Relaxed structures: P6/mmm VB2(10-12) on Fm-3m Li3Sb(100)

5 cells of VB2(10-12) on 4 of Li3Sb(100), with [4-2-2-3] along [001]; the film is strained by −2.2% and −2.4% in the plane and +1.0% along its normal. The learned potential PET-MAD placed the film on the substrate, for up to three pairs of terminations. DFT then relaxed up to 6 Å on each side of the interface, with the rest of the substrate held and the rest of the film rigid, and the same atoms of each slab alone.

The interface (80 B, 84 Li, 28 Sb and 40 V atoms), relaxed in r2SCAN+rVV10:
232
Lattice="4.6144 4.6144 0 -9.2287 9.2287 0 0 0 48" pbc="T T F"
Li 0.005 2.277 7.354
Li -4.61 6.891 7.354
Li 0.005 6.891 7.354
Li -4.61 11.506 7.354
Sb -2.305 2.324 8.735
Sb 2.309 2.324 8.735
Sb -6.919 6.938 8.735
Sb -2.305 6.938 8.735
Li 0.004 4.6 9.043
Li -4.61 9.214 9.043
Li 0.004 9.214 9.043
Li -4.61 13.828 9.043
Li 0.002 2.304 10.429
Li -2.304 4.622 10.391
Li 2.311 4.622 10.391
Li -4.612 6.919 10.429
Li 0.002 6.919 10.429
Li -6.918 9.237 10.391
Li -2.304 9.237 10.391
Li -4.612 11.533 10.429
Li -2.305 2.307 12.011
Sb -0.002 4.614 12.034
Sb 4.612 4.614 12.034
Li -6.92 6.921 12.011
Li -2.305 6.921 12.011
Sb -4.617 9.229 12.034
Sb -0.002 9.229 12.034
Li -6.92 11.536 12.011
Li 0 2.307 13.62
Li -2.307 4.614 13.62
Li 2.307 4.614 13.62
Li -4.614 6.921 13.62
Li 0 6.921 13.62
Li -6.921 9.229 13.62
Li -2.307 9.229 13.62
Li -4.614 11.536 13.62
Li 0 0 15.251
Sb -2.307 2.307 15.251
Sb 2.307 2.307 15.251
Li -4.614 4.614 15.251
Li 0 4.614 15.251
Sb -6.922 6.922 15.251
Sb -2.307 6.921 15.251
Li -4.614 9.229 15.251
Li 0 2.307 16.883
Li -2.307 4.614 16.883
Li 2.307 4.614 16.883
Li -4.614 6.921 16.883
Li 0 6.921 16.883
Li -6.921 9.229 16.883
Li -2.307 9.229 16.883
Li -4.614 11.536 16.883
Sb 0 0 18.514
Li -2.307 2.307 18.514
Li 2.307 2.307 18.514
Sb -4.614 4.614 18.514
Sb 0 4.614 18.514
Li -6.922 6.922 18.514
Li -2.307 6.921 18.514
Sb -4.614 9.229 18.514
Li 0 2.307 20.145
Li -2.307 4.614 20.145
Li 2.307 4.614 20.145
Li -4.614 6.921 20.145
Li 0 6.921 20.145
Li -6.921 9.229 20.145
Li -2.307 9.229 20.145
Li -4.614 11.536 20.145
Li 0 0 21.777
Sb -2.307 2.307 21.777
Sb 2.307 2.307 21.777
Li -4.614 4.614 21.777
Li 0 4.614 21.777
Sb -6.922 6.922 21.777
Sb -2.307 6.921 21.777
Li -4.614 9.229 21.777
Li 0 2.307 23.408
Li -2.307 4.614 23.408
Li 2.307 4.614 23.408
Li -4.614 6.921 23.408
Li 0 6.921 23.408
Li -6.921 9.229 23.408
Li -2.307 9.229 23.408
Li -4.614 11.536 23.408
Li -2.211 2.269 24.852
Sb 0.032 4.504 24.991
Li -6.921 7.02 24.953
Li -2.344 6.958 24.968
Sb -0.034 9.256 24.951
Sb -9.163 9.238 25.1
Sb -4.697 9.299 25.072
Li -6.996 11.44 25.053
Li 0.07 6.899 26.32
Li -2.336 4.532 26.469
Li -4.592 6.944 26.609
Li 2.373 4.667 26.656
Li -2.435 9.266 26.673
Li -0.116 2.231 26.814
Li -4.62 11.609 26.775
Li -6.795 9.213 27.194
Sb -2.112 6.813 27.777
Li -0.023 4.947 28.11
Li -0.044 8.974 28.097
Sb 1.932 6.842 28.388
Sb 2.135 2.673 28.466
Sb -6.586 6.701 28.715
Li -4.077 7.347 29.333
Li -4.525 10.354 29.439
Li -2.349 4.836 29.532
Li -4.617 13.239 29.538
Li -2.121 8.667 29.641
Li -0.375 2.344 29.687
V 1.56 4.635 30.779
V 0.571 7.389 30.828
V -5.993 8.285 30.943
V -6.839 11.052 30.929
V -5.025 5.513 30.963
B -3.864 8.969 31.204
B -1.958 3.457 31.289
B 3.601 5.312 31.254
B -2.918 6.23 31.255
B -4.753 11.745 31.322
B -3.147 4.604 31.534
B -4.09 7.362 31.54
B 3.341 3.693 31.554
B 2.425 6.455 31.566
B -5.007 10.126 31.568
V -1.145 5.271 32.202
V -2.075 8.036 32.236
V -8.515 8.964 32.245
V -2.999 10.786 32.22
V -0.214 2.507 32.266
B 0.963 5.973 32.443
B 1.888 3.215 32.472
B -5.506 6.892 32.516
B 0.046 8.73 32.504
B -6.423 9.664 32.547
B 0.734 4.363 32.917
B -0.194 7.117 32.938
B -6.659 8.04 32.985
B -1.115 9.886 32.984
B -7.574 10.827 32.985
V -2.736 3.193 33.444
V 2.808 5.053 33.425
V -4.575 8.737 33.433
V -3.654 5.965 33.451
V -5.499 11.51 33.456
B 0.282 1.133 33.894
B -0.633 3.908 33.873
B -1.563 6.663 33.871
B -2.494 9.43 33.88
B -3.414 12.198 33.889
B -0.878 2.288 34.316
B -1.8 5.049 34.302
B -2.723 7.814 34.314
B -3.65 10.582 34.317
B -4.571 13.357 34.319
V 0.285 5.746 34.735
V 1.212 2.981 34.755
V -6.179 6.664 34.756
V -0.642 8.513 34.752
V -7.102 9.436 34.761
B 3.278 3.671 35.183
B -3.176 4.591 35.182
B 2.358 6.438 35.181
B -4.101 7.358 35.182
B -5.025 10.125 35.187
B 2.131 4.826 35.616
B -4.326 5.745 35.621
B 1.208 7.592 35.615
B -5.248 8.513 35.623
B -6.172 11.285 35.626
V -0.4 0.903 36.07
V -1.323 3.672 36.07
V -2.246 6.44 36.07
V -3.169 9.209 36.07
V -4.092 11.977 36.07
B 0.761 4.367 36.499
B -0.162 7.135 36.499
B -6.622 8.058 36.499
B -1.085 9.904 36.499
B -7.545 10.827 36.499
B 0.533 2.753 36.933
B -0.39 5.521 36.933
B -1.313 8.29 36.933
B -7.773 9.213 36.933
B -2.236 11.059 36.933
V 2.596 3.44 37.367
V -3.864 4.363 37.367
V 1.673 6.209 37.367
V -4.787 7.131 37.367
V -5.71 9.9 37.367
B -0.853 2.291 37.796
B -1.776 5.06 37.796
B -2.699 7.828 37.796
B -3.622 10.597 37.796
B -4.545 13.366 37.796
B -2.026 3.437 38.229
B 3.511 5.283 38.229
B -2.949 6.206 38.229
B -3.872 8.975 38.229
B -4.795 11.743 38.229
V 1.008 1.372 38.635
V 0.085 4.141 38.635
V -0.838 6.909 38.635
V -7.298 7.832 38.635
V -1.761 9.678 38.635
B 2.153 4.83 39.224
B -4.307 5.753 39.224
B 1.23 7.599 39.224
B -5.23 8.522 39.224
B -6.153 11.29 39.224
B 1.945 3.224 39.72
B 1.022 5.992 39.72
B -5.438 6.915 39.72
B 0.1 8.761 39.72
B -6.361 9.684 39.72
V -1.447 2.092 39.875
V -2.37 4.861 39.875
V -3.292 7.629 39.875
V -4.215 10.398 39.875
V -5.138 13.166 39.875
B 0.526 2.749 40.5
B -0.397 5.518 40.5
B -1.32 8.287 40.5
B -7.78 9.21 40.5
B -2.243 11.055 40.5
B 0.212 1.106 40.721
B -0.711 3.874 40.721
B -1.633 6.643 40.721
B -2.556 9.412 40.721
B -3.479 12.18 40.721

The strained slab of P6/mmm VB2(10-12) alone (80 B and 40 V atoms), relaxed in r2SCAN+rVV10:
120
Lattice="4.6144 4.6144 0 -9.2287 9.2287 0 0 0 23.04" pbc="T T F"
V 1.425 4.584 6.635
V -5.035 5.507 6.635
V 0.502 7.352 6.635
V -5.958 8.275 6.635
V -6.881 11.044 6.635
B -1.963 3.454 6.918
B 3.574 5.3 6.918
B -2.886 6.223 6.918
B -3.809 8.992 6.918
B -4.732 11.76 6.918
B 3.329 3.68 7.058
B -3.131 4.603 7.058
B 2.407 6.449 7.058
B -4.053 7.372 7.058
B -4.976 10.14 7.058
V -0.213 2.499 7.851
V -1.136 5.267 7.851
V -2.059 8.036 7.851
V -8.519 8.959 7.851
V -2.982 10.805 7.851
B 1.914 3.208 8.164
B 0.991 5.977 8.164
B -5.469 6.899 8.164
B 0.068 8.745 8.164
B -6.392 9.668 8.164
B 0.736 4.354 8.654
B -0.187 7.122 8.654
B -6.647 8.045 8.654
B -1.109 9.891 8.654
B -7.57 10.814 8.654
V -2.735 3.196 9.13
V 2.803 5.042 9.13
V -3.657 5.965 9.13
V -4.58 8.733 9.13
V -5.503 11.502 9.13
B 0.274 1.123 9.528
B -0.649 3.892 9.528
B -1.572 6.66 9.528
B -2.495 9.429 9.528
B -3.418 12.198 9.528
B -0.884 2.276 9.961
B -1.807 5.044 9.961
B -2.73 7.813 9.961
B -3.653 10.581 9.961
B -4.576 13.35 9.961
V 1.206 2.972 10.405
V 0.283 5.741 10.405
V -6.177 6.664 10.405
V -0.64 8.509 10.405
V -7.1 9.432 10.405
B 3.284 3.665 10.844
B -3.176 4.588 10.844
B 2.361 6.433 10.844
B -4.099 7.356 10.844
B -5.022 10.125 10.844
B 2.135 4.819 11.282
B -4.325 5.742 11.282
B 1.212 7.588 11.282
B -5.248 8.511 11.282
B -6.171 11.28 11.282
V -0.399 0.899 11.729
V -1.322 3.668 11.729
V -2.245 6.436 11.729
V -3.168 9.205 11.729
V -4.091 11.974 11.729
B 0.762 4.363 12.158
B -0.161 7.132 12.158
B -6.621 8.055 12.158
B -1.084 9.9 12.158
B -7.544 10.823 12.158
B 0.534 2.749 12.592
B -0.389 5.517 12.592
B -1.312 8.286 12.592
B -7.772 9.209 12.592
B -2.235 11.055 12.592
V 2.597 3.436 13.026
V -3.863 4.359 13.026
V 1.674 6.205 13.026
V -4.786 7.128 13.026
V -5.709 9.896 13.026
B -0.852 2.287 13.455
B -1.775 5.056 13.455
B -2.698 7.824 13.455
B -3.621 10.593 13.455
B -4.544 13.362 13.455
B -2.025 3.433 13.888
B 3.512 5.279 13.888
B -2.948 6.202 13.888
B -3.871 8.971 13.888
B -4.794 11.739 13.888
V 1.009 1.368 14.294
V 0.086 4.137 14.294
V -0.837 6.905 14.294
V -7.297 7.828 14.294
V -1.76 9.674 14.294
B 2.154 4.826 14.883
B -4.306 5.749 14.883
B 1.231 7.595 14.883
B -5.229 8.518 14.883
B -6.152 11.286 14.883
B 1.946 3.22 15.379
B 1.023 5.988 15.379
B -5.437 6.911 15.379
B 0.1 8.757 15.379
B -6.36 9.68 15.379
V -1.446 2.088 15.534
V -2.369 4.857 15.534
V -3.292 7.625 15.534
V -4.214 10.394 15.534
V -5.137 13.163 15.534
B 0.527 2.746 16.159
B -0.396 5.514 16.159
B -1.319 8.283 16.159
B -7.779 9.206 16.159
B -2.242 11.051 16.159
B 0.213 1.102 16.381
B -0.71 3.87 16.381
B -1.632 6.639 16.381
B -2.555 9.408 16.381
B -3.478 12.176 16.381

The interface (80 B, 84 Li, 28 Sb and 40 V atoms), relaxed in r2SCAN+rVV10:
232
Lattice="4.6144 4.6144 0 -9.2287 9.2287 0 0 0 48" pbc="T T F"
Li 0.005 2.277 7.457
Li -4.61 6.891 7.457
Li 0.005 6.891 7.457
Li -4.61 11.506 7.457
Sb -2.305 2.324 8.838
Sb 2.309 2.324 8.838
Sb -6.919 6.938 8.838
Sb -2.305 6.938 8.838
Li 0.004 4.6 9.145
Li -4.61 9.214 9.145
Li 0.004 9.214 9.145
Li -4.61 13.828 9.145
Li 0.002 2.304 10.532
Li -2.304 4.622 10.493
Li 2.311 4.622 10.493
Li -4.612 6.919 10.532
Li 0.002 6.919 10.532
Li -6.918 9.237 10.493
Li -2.304 9.237 10.493
Li -4.612 11.533 10.532
Li -2.305 2.307 12.113
Sb -0.002 4.614 12.137
Sb 4.612 4.614 12.137
Li -6.92 6.921 12.113
Li -2.305 6.921 12.113
Sb -4.617 9.229 12.137
Sb -0.002 9.229 12.137
Li -6.92 11.536 12.113
Li 0 2.307 13.722
Li -2.307 4.614 13.722
Li 2.307 4.614 13.722
Li -4.614 6.921 13.722
Li 0 6.921 13.722
Li -6.921 9.229 13.722
Li -2.307 9.229 13.722
Li -4.614 11.536 13.722
Li 0 0 15.354
Sb -2.307 2.307 15.354
Sb 2.307 2.307 15.354
Li -4.614 4.614 15.354
Li 0 4.614 15.354
Sb -6.922 6.922 15.354
Sb -2.307 6.921 15.354
Li -4.614 9.229 15.354
Li 0 2.307 16.985
Li -2.307 4.614 16.985
Li 2.307 4.614 16.985
Li -4.614 6.921 16.985
Li 0 6.921 16.985
Li -6.921 9.229 16.985
Li -2.307 9.229 16.985
Li -4.614 11.536 16.985
Sb 0 0 18.616
Li -2.307 2.307 18.616
Li 2.307 2.307 18.616
Sb -4.614 4.614 18.616
Sb 0 4.614 18.616
Li -6.922 6.922 18.616
Li -2.307 6.921 18.616
Sb -4.614 9.229 18.616
Li 0 2.307 20.248
Li -2.307 4.614 20.248
Li 2.307 4.614 20.248
Li -4.614 6.921 20.248
Li 0 6.921 20.248
Li -6.921 9.229 20.248
Li -2.307 9.229 20.248
Li -4.614 11.536 20.248
Li 0 0 21.879
Sb -2.307 2.307 21.879
Sb 2.307 2.307 21.879
Li -4.614 4.614 21.879
Li 0 4.614 21.879
Sb -6.922 6.922 21.879
Sb -2.307 6.921 21.879
Li -4.614 9.229 21.879
Li 0 2.307 23.511
Li -2.307 4.614 23.511
Li 2.307 4.614 23.511
Li -4.614 6.921 23.511
Li 0 6.921 23.511
Li -6.921 9.229 23.511
Li -2.307 9.229 23.511
Li -4.614 11.536 23.511
Li -2.323 2.34 24.977
Li 2.3 2.407 24.964
Sb -4.619 9.252 24.995
Li -2.344 11.516 25.115
Sb -0.01 4.615 25.165
Sb 4.527 4.677 25.181
Li -2.179 6.851 25.223
Sb 0.05 9.136 25.182
Li -4.62 6.982 26.588
Li -6.868 9.342 26.657
Li -4.652 11.374 26.667
Li 2.156 4.691 26.848
Li -2.36 9.231 26.84
Li 0.094 2.375 26.882
Li -2.249 4.515 27.018
Li 0.031 6.922 27.076
Sb -7.01 7.097 27.945
Li -4.794 13.517 28.241
Sb -2.454 6.884 28.331
Sb -6.781 11.592 28.428
Li -4.699 5.486 28.829
Sb -1.798 2.047 28.884
Li -4.801 8.621 28.904
Li -0.589 5.344 29.984
Li -7.61 9.002 30.06
Li 0.481 2.59 30.172
Li -1.325 8.13 30.266
Li -2.296 10.842 30.304
B 2.722 3.316 30.634
B 1.66 6.047 30.683
B -3.802 4.223 30.826
B -4.692 6.988 30.87
B -5.561 9.761 30.866
B -6.776 10.891 31.043
B 1.491 4.435 31.087
B -4.971 5.364 31.091
B 0.539 7.231 31.116
B -5.855 8.142 31.107
V -2.06 3.256 31.678
V 3.487 5.113 31.656
V -2.98 6.046 31.69
V -4.811 11.552 31.727
V -3.899 8.793 31.772
B 1.02 1.199 31.899
B 0.071 3.969 31.898
B -0.845 6.741 31.953
B -7.281 7.668 31.959
B -1.756 9.511 31.979
B -0.14 2.355 32.373
B -1.064 5.123 32.373
B -1.982 7.899 32.428
B -8.436 8.824 32.367
B -2.899 10.67 32.434
V 1.939 3.055 32.851
V 1.018 5.809 32.905
V -5.442 6.743 32.973
V 0.097 8.589 32.956
V -6.365 9.517 32.964
B -1.512 1.9 33.314
B -2.43 4.67 33.329
B -5.198 12.984 33.316
B -3.35 7.435 33.374
B -4.274 10.215 33.372
B -2.677 3.047 33.779
B 2.861 4.895 33.766
B -3.597 5.814 33.797
B -4.521 8.59 33.813
B -5.448 11.37 33.788
V 0.325 0.982 34.223
V -0.599 3.743 34.233
V -1.517 6.509 34.24
V -3.365 12.057 34.245
V -2.438 9.282 34.262
B 1.48 4.435 34.636
B -4.973 5.361 34.681
B 0.562 7.2 34.659
B -5.901 8.134 34.678
B -6.826 10.906 34.655
B 1.246 2.826 35.087
B 0.329 5.586 35.093
B -6.129 6.517 35.111
B -0.59 8.357 35.107
B -7.056 9.291 35.105
V 3.33 3.523 35.519
V -3.122 4.435 35.526
V 2.412 6.284 35.51
V -4.048 7.208 35.539
V -4.979 9.983 35.535
B -0.123 2.366 35.985
B -1.046 5.135 35.985
B -1.969 7.903 35.985
B -8.429 8.826 35.985
B -2.891 10.672 35.985
B -0.344 0.754 36.42
B -1.267 3.523 36.42
B -2.19 6.291 36.42
B -3.113 9.06 36.42
B -4.035 11.829 36.42
V 0.804 4.213 36.857
V -0.119 6.981 36.857
V -6.579 7.904 36.857
V -1.042 9.75 36.857
V -7.502 10.673 36.857
B -2.641 3.065 37.289
B 2.896 4.911 37.289
B -3.564 5.834 37.289
B -4.487 8.603 37.289
B -5.41 11.371 37.289
B 2.662 3.295 37.718
B -3.798 4.218 37.718
B 1.739 6.064 37.718
B -4.721 6.986 37.718
B -5.644 9.755 37.718
V -0.799 2.14 38.124
V -1.722 4.908 38.124
V -2.645 7.677 38.124
V -3.568 10.446 38.124
V -4.491 13.214 38.124
B 1.284 2.836 38.613
B 0.361 5.604 38.613
B -6.099 6.527 38.613
B -0.561 8.373 38.613
B -7.021 9.296 38.613
B 1.034 1.214 39.073
B 0.112 3.983 39.073
B -0.811 6.752 39.073
B -7.271 7.675 39.073
B -1.734 9.52 39.073
V 2.239 4.691 39.386
V -4.221 5.614 39.386
V 1.316 7.46 39.386
V -5.144 8.383 39.386
V -6.067 11.151 39.386
B -0.37 0.746 40.151
B -1.293 3.514 40.151
B -2.216 6.283 40.151
B -3.139 9.052 40.151
B -4.062 11.82 40.151
B -1.541 1.893 40.347
B -2.464 4.662 40.347
B -3.387 7.43 40.347
B -4.31 10.199 40.347
B -5.233 12.968 40.347
V 0.595 2.606 40.613
V -0.327 5.375 40.613
V -1.25 8.143 40.613
V -7.71 9.066 40.613
V -2.173 10.912 40.613

The strained slab of P6/mmm VB2(10-12) alone (80 B and 40 V atoms), relaxed in r2SCAN+rVV10:
120
Lattice="4.6144 4.6144 0 -9.2287 9.2287 0 0 0 23.04" pbc="T T F"
B 2.695 3.325 6.639
B -3.765 4.248 6.639
B 1.773 6.094 6.639
B -4.688 7.017 6.639
B -5.61 9.785 6.639
B 1.497 4.464 6.863
B -4.963 5.387 6.863
B 0.574 7.232 6.863
B -5.886 8.155 6.863
B -6.809 10.924 6.863
V -2.064 3.277 7.479
V 3.473 5.123 7.479
V -2.987 6.046 7.479
V -3.91 8.814 7.479
V -4.833 11.583 7.479
B 1 1.222 7.667
B 0.077 3.99 7.667
B -0.845 6.759 7.667
B -7.305 7.682 7.667
B -1.768 9.527 7.667
B -0.137 2.38 8.134
B -1.06 5.149 8.134
B -1.983 7.918 8.134
B -8.443 8.841 8.134
B -2.906 10.686 8.134
V 1.913 3.065 8.712
V 0.99 5.833 8.712
V -5.47 6.756 8.712
V 0.067 8.602 8.712
V -6.393 9.525 8.712
B -1.507 1.925 9.11
B -2.43 4.694 9.11
B -3.353 7.462 9.11
B -4.276 10.231 9.11
B -5.199 12.999 9.11
B -2.685 3.07 9.554
B 2.852 4.916 9.554
B -3.608 5.839 9.554
B -4.531 8.608 9.554
B -5.454 11.376 9.554
V 0.322 0.997 10.009
V -0.601 3.765 10.009
V -1.523 6.534 10.009
V -2.446 9.303 10.009
V -3.369 12.071 10.009
B 1.475 4.457 10.432
B -4.985 5.38 10.432
B 0.552 7.226 10.432
B -5.908 8.149 10.432
B -6.831 10.917 10.432
B 1.242 2.842 10.869
B 0.319 5.61 10.869
B -6.141 6.533 10.869
B -0.604 8.379 10.869
B -7.064 9.302 10.869
V 3.325 3.537 11.296
V -3.135 4.46 11.296
V 2.402 6.305 11.296
V -4.058 7.228 11.296
V -4.981 9.997 11.296
B -0.132 2.384 11.751
B -1.055 5.153 11.751
B -1.978 7.922 11.751
B -8.438 8.845 11.751
B -2.9 10.69 11.751
B -0.353 0.772 12.187
B -1.276 3.541 12.187
B -2.199 6.31 12.187
B -3.122 9.078 12.187
B -4.045 11.847 12.187
V 0.795 4.231 12.623
V -0.128 7 12.623
V -6.588 7.923 12.623
V -1.051 9.768 12.623
V -7.511 10.691 12.623
B -2.65 3.084 13.055
B 2.887 4.929 13.055
B -3.573 5.852 13.055
B -4.496 8.621 13.055
B -5.419 11.39 13.055
B 2.653 3.313 13.485
B -3.807 4.236 13.485
B 1.73 6.082 13.485
B -4.73 7.005 13.485
B -5.653 9.773 13.485
V -0.808 2.158 13.89
V -1.731 4.927 13.89
V -2.654 7.695 13.89
V -3.577 10.464 13.89
V -4.5 13.233 13.89
B 1.275 2.854 14.379
B 0.352 5.623 14.379
B -6.108 6.546 14.379
B -0.57 8.392 14.379
B -7.03 9.314 14.379
B 1.025 1.233 14.84
B 0.103 4.001 14.84
B -0.82 6.77 14.84
B -7.28 7.693 14.84
B -1.743 9.539 14.84
V 2.23 4.709 15.152
V -4.23 5.632 15.152
V 1.307 7.478 15.152
V -5.153 8.401 15.152
V -6.076 11.169 15.152
B -0.379 0.764 15.917
B -1.302 3.533 15.917
B -2.225 6.301 15.917
B -3.148 9.07 15.917
B -4.071 11.838 15.917
B -1.55 1.912 16.113
B -2.473 4.68 16.113
B -3.396 7.449 16.113
B -4.319 10.217 16.113
B -5.242 12.986 16.113
V 0.586 2.625 16.379
V -0.336 5.393 16.379
V -1.259 8.162 16.379
V -7.719 9.085 16.379
V -2.182 10.93 16.379
